Relaxed structures from a DFT study of these cases:
- an O vacancy with added 2 H near the interface of amorphous HfO2 on amorphous InGaZnO4
- an O vacancy near the interface of amorphous HfO2 on amorphous InGaZnO4

They can include metastable forms and reference structures, such as a clean host or a free molecule. Learned potentials proposed many of the starting structures, and made any amorphous part.

A periodic cell (Ga20H2Hf40In20O159Zn20, charge +4), relaxed in r2SCAN:
261
Lattice="11 0 0 0 11 0 0 0 26.3517" pbc="T T T"
O 7.901 0.974 0.03
O 6.095 8.346 0.061
In 1.734 9.284 0.245
O 4.396 5.672 0.417
O 5.213 0.041 0.467
Ga 0.876 4.321 0.732
O 3.467 8.244 0.659
O 10.351 5.553 0.796
In 9.495 2.132 0.907
Zn 5.254 1.985 0.996
O 0.224 7.928 1.107
O 7.662 9.738 1.507
Zn 7.025 7.502 1.574
O 7.219 5.426 1.651
In 4.854 9.551 1.839
In 1.918 1.028 1.947
In 9.728 9.543 1.867
O 0.777 10.272 1.87
O 0.854 2.864 2.033
O 1.854 5.391 1.967
Zn 7.278 0.544 2.068
O 3.708 2.138 2.215
Ga 9.031 5.499 2.212
In 3.663 6.588 2.18
O 6.682 2.407 2.32
O 8.824 7.448 2.304
Ga 0.701 6.796 2.498
O 9.271 3.654 2.636
O 9.261 0.848 2.665
O 5.394 7.728 2.747
Zn 6.204 4.194 2.816
Zn 2.95 3.763 2.874
O 3.238 10.443 2.856
O 2.036 7.836 3.162
O 4.547 4.887 3.437
O 5.892 10.842 3.433
O 10.496 5.93 3.619
Ga 1.65 9.622 3.599
Zn 4.276 0.932 3.729
Zn 8.169 2.441 3.814
In 0.141 3.856 3.804
O 10.379 9.298 3.951
O 1.26 0.627 4.111
O 7.721 5.963 4.49
In 9.159 7.604 4.5
In 10.231 0.393 4.606
O 2.044 4.02 4.596
In 5.855 7.144 4.689
Ga 6.877 10.362 4.883
O 3.754 6.85 4.989
O 7.317 8.626 5.023
O 6.831 3.229 5.053
O 10.243 2.643 5.208
O 8.222 0.65 5.265
O 3.792 1.726 5.417
In 3.734 4.807 5.496
O 2.124 9.481 5.472
Ga 7.329 4.793 5.853
In 2.064 0.661 6.105
Zn 5.492 2.149 6.059
Ga 3.067 8.053 6.143
O 5.717 5.6 6.321
O 6.058 0.084 6.402
O 9.97 7.568 6.456
O 0.017 10.811 6.544
Zn 0.433 8.871 6.699
O 4.778 8.524 6.803
Ga 10.666 3.094 6.936
Ga 7.81 1 7.097
O 0.137 4.812 7.377
O 8.392 4.911 7.364
O 1.852 7.525 7.417
O 3.364 4.534 7.54
Ga 9.808 6.122 7.517
Ga 4.923 10.184 7.536
O 1.032 1.991 7.677
O 6.489 2.249 7.742
Zn 5.71 7.022 7.65
O 9.24 2.201 7.782
O 3.228 10.876 7.804
Zn 1.814 5.672 7.89
O 8.542 10.707 8.203
In 10.489 0.499 8.513
O 7.309 7.291 8.694
In 7.816 3.492 8.904
O 0.688 9.66 8.902
Zn 2.144 2.405 9.133
O 5.796 10.414 9.146
Ga 4.315 4.628 9.156
O 4.635 6.588 9.241
In 7.638 9.221 9.243
O 10.299 6.698 9.279
Ga 2.446 10.168 9.33
Zn 5.517 1.427 9.389
O 3.981 2.8 9.617
O 2.559 5.58 9.941
Ga 10.975 8.33 9.948
O 6.131 4.519 9.985
O 3.665 9.075 10.184
O 7.211 1.991 10.31
O 2.071 0.634 10.358
O 9.224 3.945 10.364
In 6.35 6.641 10.514
Ga 3.308 7.274 10.505
O 9.373 9.055 10.529
O 10.232 1.13 10.574
Ga 9.575 5.692 10.644
O 1.535 3.119 10.996
O 1.422 7.888 11.065
Ga 5.106 9.968 11.146
O 6.637 8.786 11.159
O 5.052 0.83 11.306
Ga 1.672 4.913 11.364
In 8.385 0.806 11.452
Zn 6.125 3.06 11.589
O 8.182 6.452 11.59
In 3.335 1.936 11.664
Zn 0.716 0.333 11.767
O 10.923 5.219 11.796
In 10.497 3.046 11.899
O 4.679 6.721 11.997
O 4.459 3.622 12.45
In 8.702 8.547 12.446
O 10.965 9.797 12.655
Ga 0.952 8.258 12.843
O 2.206 5.872 12.86
O 4.589 9.605 12.887
O 7.478 2.225 12.997
Ga 3.972 5.293 13.005
O 8.052 10.569 13.049
O 2.389 0.83 13.188
O 10.592 1.466 13.253
H 8.056 2.951 13.322
Zn 7.874 5.643 13.304
O 10.425 7.301 13.254
Zn 5.52 8.133 13.558
O 1.011 3.642 13.682
O 9.321 4.292 13.702
O 7.423 7.603 13.91
Hf 0.093 5.467 13.985
Zn 3.287 10.243 14.081
Zn 10.051 10.708 14.078
O 2.109 8.466 14.261
O 6.818 4.675 14.53
Hf 1.365 1.926 14.585
Hf 7.24 0.873 14.732
O 4.101 5.443 14.846
H 7.614 7.686 14.876
O 5.617 2.134 15.331
O 4.859 8.071 15.4
O 0.448 0.159 15.503
O 9.783 5.91 15.538
Hf 3.042 7.178 15.472
O 1.35 5.91 15.621
O 8.749 10.843 15.564
O 8.43 2.329 15.667
O 3.007 2.409 15.74
O 5.907 10.673 15.673
Hf 5.262 4.055 15.757
Hf 8.503 4.34 15.786
O 3.014 10.596 15.965
O 0.418 2.627 16.318
Hf 9.905 1.215 16.64
Hf 4.433 0.931 16.664
O 7.557 7.806 16.813
Hf 1.202 9.712 16.848
Hf 5.968 9.061 16.939
O 6.836 4.73 17.012
O 2.521 8.05 17.15
O 10.714 8.09 17.088
Hf 0.008 6.074 17.208
Hf 2.084 3.167 17.512
O 4.239 4.007 17.493
O 9.708 4.415 17.474
O 10.291 10.556 17.806
O 5.866 1.506 18.044
O 5.124 7.531 18.07
Hf 8.99 8.73 18.122
O 3.338 1.771 18.279
O 1.581 5.001 18.273
O 7.415 10.014 18.309
O 4.753 10.146 18.257
O 9.285 1.845 18.419
Hf 6.63 6.258 18.351
O 1.942 10.307 18.487
O 0.955 2.275 18.96
Hf 3.472 8.58 19.079
Hf 5.13 3.123 19.235
O 8.166 7.16 19.232
Hf 10.127 3.573 19.32
O 10.542 6.075 19.265
Hf 6.309 0.287 19.74
O 5.694 5.173 19.659
O 1.66 7.798 19.725
Hf 9.83 0.347 19.762
Hf 2.523 0.778 19.895
O 9.961 9.127 19.887
O 6.811 2.433 20.214
O 8.579 4.567 20.178
Hf 1.355 5.823 20.266
O 4.557 1.269 20.424
O 4.252 7.55 20.638
O 3.09 9.924 20.63
O 8.128 0.039 20.739
O 0.586 0.146 20.75
O 4.018 3.771 20.782
O 9.735 2.153 20.86
O 0.382 4.137 20.878
Hf 9.249 6.396 20.912
Hf 0.71 9.06 21.123
O 6.007 9.866 21.388
O 2.281 1.981 21.533
Hf 4.621 5.659 21.598
Hf 7.665 3.491 21.743
O 0.111 6.98 21.669
O 8.036 7.7 21.844
O 2.504 5.887 21.915
Hf 0.407 2.28 22.019
O 6.524 5.156 22.157
Hf 4.221 9.17 22.289
Hf 7.927 9.668 22.34
Hf 4.166 2.309 22.389
O 10.113 9.505 22.533
O 2.094 8.622 22.574
O 8.93 5.301 22.681
O 4.057 0.179 22.852
O 6.228 2.428 22.869
O 5.103 7.304 23.056
O 4.172 4.263 23.209
O 8.793 2.78 23.316
Hf 1.559 6.88 23.436
O 0.608 0.799 23.504
Hf 7.223 6.634 23.502
O 0.485 3.403 23.631
O 8.511 0.018 23.945
O 7.223 8.696 24.023
O 3.315 2.087 24.342
Hf 9.703 4.356 24.41
Hf 10.394 10.378 24.394
O 0.089 5.986 24.529
O 3.995 9.203 24.489
O 6.128 0.271 24.557
Hf 7.333 1.94 24.583
O 2.97 6.287 24.674
Hf 4.143 0.183 24.888
O 5.915 5.778 24.862
O 0.625 8.59 24.876
Hf 1.228 1.988 25.086
O 8.554 6.265 25.073
Hf 4 4.292 25.191
Hf 4.607 7.362 25.324
O 5.586 3.037 25.74
O 8.247 3.547 25.654
Hf 10.173 7.237 25.828
Hf 7.278 9.963 25.751
O 9.281 9.171 25.85
O 10.792 0.71 25.951
O 10.752 3.251 25.974
O 2.266 3.654 26.035
O 2.401 0.349 26.132
Zn 6.827 4.753 26.245

A periodic cell (Ga20H2Hf40In20O159Zn20, charge +4), relaxed in r2SCAN:
261
Lattice="11 0 0 0 11 0 0 0 26.3517" pbc="T T T"
O 7.918 0.978 0.032
O 6.105 8.346 0.058
In 1.738 9.28 0.253
O 4.402 5.674 0.417
O 5.217 0.042 0.47
Ga 0.873 4.319 0.73
O 3.475 8.245 0.659
O 10.346 5.545 0.786
In 9.511 2.128 0.924
Zn 5.258 1.987 1.008
O 0.229 7.921 1.106
O 7.66 9.743 1.506
Zn 7.024 7.501 1.577
O 7.214 5.424 1.662
In 4.853 9.557 1.845
In 9.726 9.545 1.869
O 0.773 10.269 1.868
In 1.911 1.026 1.953
O 0.831 2.853 2.022
O 1.854 5.388 1.96
Zn 7.282 0.548 2.076
O 3.701 2.136 2.212
Ga 9.03 5.496 2.207
In 3.663 6.59 2.182
O 6.683 2.403 2.329
O 8.826 7.449 2.296
Ga 0.702 6.792 2.501
O 9.264 3.649 2.634
O 9.267 0.832 2.665
O 5.393 7.731 2.744
Zn 2.953 3.765 2.865
Zn 6.219 4.19 2.856
O 3.228 10.442 2.857
O 2.033 7.837 3.156
O 4.543 4.891 3.431
O 5.882 10.843 3.431
O 10.49 5.923 3.611
Ga 1.638 9.621 3.601
Zn 4.265 0.93 3.732
Zn 8.174 2.441 3.839
In 0.133 3.847 3.804
O 10.38 9.294 3.95
O 1.244 0.635 4.11
O 7.711 5.968 4.495
In 9.152 7.603 4.494
In 10.217 0.385 4.615
O 2.037 4.017 4.577
In 5.847 7.155 4.69
Ga 6.865 10.367 4.885
O 6.802 3.252 5.034
O 3.741 6.862 4.977
O 7.314 8.633 5.01
O 10.198 2.647 5.198
O 8.203 0.665 5.261
O 3.775 1.726 5.414
In 3.719 4.822 5.481
O 2.106 9.488 5.47
Ga 7.313 4.802 5.863
Zn 5.476 2.157 6.049
In 2.043 0.67 6.107
Ga 3.053 8.061 6.138
O 5.7 5.616 6.315
O 6.043 0.087 6.399
O 9.961 7.572 6.446
O 0 10.821 6.552
Zn 0.416 8.882 6.705
O 4.768 8.54 6.779
Ga 10.611 3.1 6.932
Ga 7.79 1.002 7.103
O 0.12 4.815 7.34
O 8.386 4.896 7.362
O 1.84 7.537 7.416
O 3.333 4.548 7.513
Ga 9.788 6.12 7.497
Ga 4.91 10.189 7.535
Zn 5.704 7.045 7.637
O 0.987 2.003 7.661
O 6.464 2.25 7.731
O 9.204 2.204 7.795
O 3.215 10.887 7.8
Zn 1.786 5.682 7.878
O 8.533 10.691 8.177
In 10.458 0.513 8.537
O 7.307 7.313 8.668
In 7.763 3.493 8.938
O 0.668 9.667 8.896
Zn 2.093 2.474 9.092
Ga 4.31 4.647 9.11
O 5.776 10.423 9.148
O 4.591 6.651 9.209
O 10.314 6.679 9.253
In 7.636 9.233 9.256
Ga 2.418 10.198 9.323
Zn 5.466 1.457 9.352
O 3.924 2.821 9.586
O 6.096 4.576 9.826
O 2.548 5.575 9.923
Ga 10.973 8.318 9.928
O 3.619 9.114 10.211
O 1.996 0.669 10.321
O 7.163 1.972 10.32
O 9.204 3.941 10.375
In 6.332 6.632 10.469
Ga 3.286 7.291 10.463
O 9.376 9.013 10.527
O 10.154 1.134 10.605
Ga 9.57 5.688 10.611
O 1.452 3.143 10.982
O 1.414 7.85 11.041
O 6.62 8.785 11.148
Ga 5.093 9.982 11.124
O 4.958 0.855 11.265
Ga 1.627 4.936 11.337
In 8.324 0.809 11.532
In 3.23 1.971 11.606
O 8.172 6.445 11.553
Zn 0.661 0.367 11.736
Zn 6.011 2.697 11.764
O 10.89 5.243 11.813
In 10.412 3.072 11.97
O 4.676 6.722 11.971
O 4.412 3.588 12.448
In 8.709 8.495 12.444
O 0.039 9.816 12.641
O 2.199 5.864 12.848
Ga 0.985 8.271 12.819
O 4.646 9.635 12.889
Ga 3.969 5.286 12.952
O 7.329 2.018 13.061
O 8.156 10.458 13.081
O 2.432 0.864 13.2
O 10.647 1.481 13.289
Zn 7.929 5.598 13.255
O 10.45 7.336 13.28
Zn 5.53 8.113 13.511
O 1.017 3.662 13.718
H 6.997 3.492 13.801
O 9.364 4.353 13.757
O 7.41 7.46 13.907
Hf 0.135 5.505 14.001
Zn 3.321 10.273 14.056
Zn 10.085 10.689 14.065
O 2.163 8.469 14.229
O 6.778 4.348 14.267
Hf 1.417 1.945 14.588
Hf 7.281 0.88 14.751
O 4.163 5.473 14.792
H 7.593 7.592 14.87
O 5.665 2.105 15.396
O 4.902 8.072 15.381
O 0.485 0.166 15.504
Hf 3.083 7.2 15.451
O 1.401 5.924 15.641
O 9.823 5.932 15.576
O 8.809 10.842 15.579
O 8.478 2.338 15.711
O 3.117 2.562 15.722
O 5.925 10.651 15.674
Hf 5.088 3.971 15.763
Hf 8.56 4.329 15.797
O 3.019 10.653 15.942
O 0.5 2.607 16.351
Hf 9.951 1.201 16.64
Hf 4.486 0.884 16.693
O 6.797 4.848 16.763
O 7.596 7.816 16.784
Hf 1.226 9.725 16.846
Hf 6.004 9.053 16.922
O 2.566 8.079 17.13
O 10.758 8.093 17.102
Hf 0.047 6.084 17.219
Hf 2.116 3.177 17.541
O 4.261 4.044 17.548
O 9.726 4.385 17.463
O 10.331 10.548 17.819
O 5.906 1.501 18.071
O 5.152 7.528 18.062
Hf 9.012 8.725 18.113
O 4.772 10.148 18.226
O 3.372 1.766 18.274
O 1.611 5.002 18.293
Hf 6.642 6.244 18.285
O 7.439 10.003 18.323
O 9.329 1.833 18.429
O 1.98 10.313 18.483
O 0.998 2.277 18.991
Hf 3.492 8.577 19.073
O 8.18 7.129 19.192
Hf 5.164 3.102 19.266
Hf 10.158 3.559 19.331
O 10.557 6.052 19.263
O 5.781 5.124 19.609
O 1.675 7.797 19.715
Hf 6.342 0.276 19.759
Hf 9.854 0.337 19.769
Hf 2.549 0.776 19.898
O 9.965 9.108 19.89
O 6.842 2.413 20.238
O 8.61 4.545 20.183
Hf 1.371 5.824 20.283
O 4.58 1.27 20.436
O 4.268 7.522 20.619
O 3.138 9.921 20.62
O 0.615 0.126 20.746
O 8.154 0.033 20.752
O 4.044 3.784 20.788
O 9.768 2.141 20.868
O 0.409 4.133 20.888
Hf 9.251 6.389 20.898
Hf 0.713 9.047 21.124
O 6.025 9.86 21.389
O 2.306 1.975 21.539
Hf 4.632 5.663 21.606
O 0.118 6.973 21.663
Hf 7.684 3.494 21.757
O 8.043 7.693 21.833
O 2.517 5.891 21.929
Hf 0.433 2.279 22.027
O 6.534 5.159 22.149
Hf 4.235 9.174 22.293
Hf 7.947 9.659 22.344
Hf 4.182 2.311 22.404
O 10.127 9.496 22.535
O 2.108 8.623 22.565
O 8.937 5.296 22.676
O 4.076 0.177 22.858
O 6.239 2.438 22.881
O 5.107 7.303 23.053
O 4.179 4.267 23.217
O 8.808 2.776 23.323
Hf 1.569 6.887 23.448
O 0.622 0.795 23.506
Hf 7.234 6.633 23.502
O 0.501 3.403 23.636
O 8.523 0.01 23.948
O 7.234 8.691 24.022
O 3.326 2.084 24.348
Hf 9.711 4.357 24.415
Hf 10.405 10.377 24.399
O 0.098 5.985 24.528
O 4.005 9.201 24.488
O 6.139 0.274 24.564
Hf 7.343 1.946 24.594
O 2.975 6.29 24.681
Hf 4.152 0.181 24.897
O 5.924 5.78 24.862
O 0.637 8.586 24.875
Hf 1.236 1.983 25.091
O 8.564 6.268 25.066
Hf 4.004 4.294 25.2
Hf 4.618 7.364 25.328
O 8.244 3.561 25.649
O 5.589 3.038 25.747
Hf 10.179 7.237 25.829
Hf 7.288 9.965 25.754
O 9.292 9.171 25.854
O 10.804 0.703 25.953
O 10.751 3.243 25.969
O 2.268 3.652 26.038
O 2.408 0.345 26.134
Zn 6.821 4.752 26.258

A periodic cell (Ga20H2Hf40In20O159Zn20, charge +4), relaxed in r2SCAN:
261
Lattice="11 0 0 0 11 0 0 0 26.3517" pbc="T T T"
O 7.914 0.977 0.023
O 6.107 8.344 0.053
In 1.737 9.278 0.253
O 4.398 5.67 0.421
O 5.215 0.039 0.464
Ga 0.869 4.319 0.73
O 3.474 8.242 0.66
O 10.342 5.547 0.793
In 9.503 2.135 0.919
Zn 5.256 1.985 1.003
O 0.228 7.923 1.105
O 7.662 9.743 1.5
Zn 7.029 7.508 1.579
O 7.216 5.428 1.662
In 4.853 9.555 1.842
In 9.727 9.546 1.873
O 0.773 10.27 1.866
In 1.91 1.027 1.951
O 0.829 2.854 2.021
O 1.854 5.387 1.96
Zn 7.282 0.547 2.067
O 3.701 2.135 2.207
Ga 9.028 5.501 2.219
In 3.666 6.586 2.194
O 6.686 2.404 2.315
O 8.83 7.454 2.299
Ga 0.703 6.792 2.497
O 9.265 3.652 2.643
O 9.266 0.837 2.663
O 5.398 7.733 2.745
Zn 6.22 4.188 2.848
Zn 2.954 3.761 2.868
O 3.232 10.442 2.851
O 2.034 7.837 3.152
O 4.545 4.881 3.427
O 5.887 10.845 3.423
O 10.495 5.927 3.616
Ga 1.643 9.621 3.6
Zn 4.268 0.93 3.729
Zn 8.173 2.433 3.829
In 0.139 3.851 3.805
O 10.386 9.298 3.95
O 1.256 0.632 4.108
O 7.723 5.973 4.485
In 9.166 7.606 4.505
In 10.23 0.39 4.614
O 2.042 4.022 4.58
In 5.857 7.163 4.694
Ga 6.875 10.372 4.874
O 6.814 3.248 5.029
O 3.75 6.85 4.962
O 7.327 8.639 5.007
O 10.237 2.641 5.21
O 8.217 0.664 5.257
O 3.784 1.729 5.411
In 3.732 4.811 5.487
O 2.123 9.484 5.463
Ga 7.326 4.802 5.847
In 2.059 0.663 6.107
Zn 5.483 2.157 6.058
Ga 3.067 8.052 6.124
O 5.713 5.61 6.304
O 6.048 0.094 6.382
O 9.968 7.571 6.461
O 0.018 10.809 6.545
Zn 0.437 8.868 6.717
O 4.787 8.529 6.759
Ga 10.654 3.097 6.942
Ga 7.8 0.999 7.098
O 0.127 4.817 7.368
O 8.387 4.91 7.356
O 1.858 7.52 7.4
O 3.353 4.511 7.519
Ga 9.798 6.127 7.529
Ga 4.916 10.184 7.516
Zn 5.716 7.034 7.637
O 1.023 1.993 7.681
O 6.483 2.252 7.731
O 9.231 2.198 7.779
O 3.215 10.864 7.794
Zn 1.809 5.667 7.883
O 8.541 10.703 8.192
In 10.483 0.498 8.515
O 7.306 7.296 8.687
In 7.804 3.495 8.897
O 0.673 9.652 8.904
Zn 2.137 2.411 9.136
Ga 4.311 4.628 9.132
O 5.791 10.419 9.113
O 4.619 6.576 9.184
In 7.63 9.226 9.243
O 10.284 6.698 9.29
Ga 2.436 10.165 9.327
Zn 5.501 1.412 9.396
O 3.979 2.8 9.615
O 2.527 5.574 9.904
O 6.125 4.523 9.965
Ga 10.954 8.329 9.967
O 3.656 9.068 10.171
O 7.178 2.006 10.31
O 9.237 3.925 10.339
O 2.062 0.634 10.354
In 6.327 6.648 10.51
Ga 3.304 7.257 10.473
O 10.217 1.129 10.579
Ga 9.55 5.678 10.65
O 9.359 9.068 10.555
O 1.542 3.123 11.002
O 1.419 7.888 11.058
O 6.619 8.8 11.127
Ga 5.081 9.934 11.161
O 5.027 0.787 11.303
Ga 1.658 4.93 11.349
In 8.358 0.826 11.444
Zn 6.134 3.127 11.582
O 8.156 6.425 11.57
In 3.346 1.943 11.66
Zn 0.711 0.331 11.756
O 10.908 5.202 11.794
In 10.501 3.041 11.887
O 4.602 6.674 11.873
O 4.463 3.624 12.466
In 8.661 8.541 12.459
O 10.986 9.807 12.665
Ga 0.964 8.26 12.839
O 2.182 5.872 12.866
O 4.596 9.545 12.913
O 7.49 2.279 12.991
Ga 3.963 5.315 12.972
O 8.025 10.624 13.058
O 2.411 0.838 13.197
O 10.454 7.295 13.246
O 10.605 1.474 13.261
H 8.05 3.024 13.307
Zn 7.863 5.815 13.401
O 1.011 3.647 13.69
O 9.315 4.347 13.728
Zn 5.743 8.324 13.711
O 7.5 7.675 13.943
Hf 0.098 5.482 13.982
Zn 3.29 10.247 14.066
Zn 10.051 10.705 14.072
O 2.104 8.49 14.281
O 6.835 4.682 14.54
Hf 1.365 1.934 14.572
Hf 7.263 0.907 14.717
O 4.125 5.478 14.817
O 5.628 2.164 15.322
O 0.458 0.163 15.512
Hf 3.066 7.193 15.453
O 4.873 8.11 15.465
O 1.377 5.919 15.633
O 9.802 5.949 15.564
O 8.761 10.865 15.565
O 8.45 2.348 15.669
O 3.012 2.421 15.746
Hf 5.281 4.091 15.738
H 7.775 7.683 15.717
O 5.916 10.704 15.673
Hf 8.527 4.361 15.767
O 3.044 10.611 15.965
O 0.435 2.629 16.322
Hf 4.434 0.984 16.636
Hf 9.919 1.228 16.639
O 7.64 7.833 16.692
Hf 1.251 9.722 16.827
O 6.856 4.763 17.012
Hf 5.95 9.125 16.966
O 10.752 8.11 17.093
Hf 0.037 6.083 17.206
O 2.559 8.05 17.155
Hf 2.085 3.172 17.514
O 4.272 4.005 17.494
O 9.745 4.416 17.466
O 10.299 10.577 17.827
O 5.871 1.488 18.044
O 5.2 7.539 18.093
Hf 9.082 8.768 18.154
O 3.349 1.785 18.287
O 1.602 5.001 18.29
O 7.422 9.96 18.294
O 4.757 10.139 18.28
O 9.291 1.863 18.422
Hf 6.628 6.207 18.409
O 1.956 10.314 18.482
O 0.956 2.271 18.967
Hf 3.482 8.564 19.091
Hf 5.121 3.097 19.239
O 8.189 7.173 19.167
Hf 10.128 3.595 19.314
O 10.555 6.081 19.267
Hf 6.316 0.281 19.746
O 5.693 5.144 19.696
O 1.666 7.802 19.729
Hf 9.852 0.385 19.772
Hf 2.528 0.776 19.895
O 9.988 9.132 19.899
O 6.814 2.42 20.211
O 8.563 4.585 20.158
Hf 1.365 5.826 20.274
O 4.563 1.254 20.427
O 4.253 7.528 20.64
O 3.084 9.913 20.636
O 8.145 0.028 20.719
O 0.601 0.152 20.756
O 4.02 3.756 20.794
O 9.733 2.174 20.871
O 0.381 4.147 20.878
Hf 9.26 6.405 20.907
Hf 0.741 9.068 21.141
O 6.015 9.868 21.384
O 2.288 1.979 21.535
Hf 4.616 5.643 21.626
Hf 7.671 3.489 21.74
O 0.119 6.988 21.673
O 8.032 7.7 21.819
O 2.503 5.88 21.929
Hf 0.417 2.294 22.022
O 6.528 5.149 22.171
Hf 4.23 9.169 22.3
Hf 7.941 9.669 22.337
Hf 4.171 2.302 22.399
O 10.124 9.504 22.529
O 2.111 8.618 22.588
O 8.944 5.304 22.663
O 4.063 0.173 22.855
O 6.232 2.428 22.862
O 5.107 7.301 23.058
O 4.173 4.258 23.221
O 8.788 2.789 23.321
O 0.606 0.804 23.5
Hf 7.226 6.635 23.499
Hf 1.56 6.878 23.451
O 0.493 3.411 23.631
O 8.517 0.015 23.937
O 7.234 8.696 24.011
O 3.316 2.079 24.345
Hf 9.701 4.361 24.414
Hf 10.396 10.379 24.397
O 0.092 5.983 24.537
O 4.007 9.2 24.49
O 6.133 0.276 24.557
Hf 7.327 1.953 24.592
O 2.974 6.283 24.679
Hf 4.146 0.18 24.896
O 5.922 5.781 24.866
O 0.629 8.585 24.876
Hf 1.229 1.983 25.087
O 8.559 6.264 25.06
Hf 3.999 4.292 25.205
Hf 4.613 7.36 25.335
O 5.587 3.033 25.738
O 8.241 3.559 25.656
Hf 7.283 9.966 25.748
Hf 10.173 7.239 25.832
O 9.284 9.17 25.845
O 10.798 0.705 25.95
O 10.746 3.247 25.965
O 2.263 3.65 26.038
O 2.402 0.343 26.13
Zn 6.825 4.76 26.258
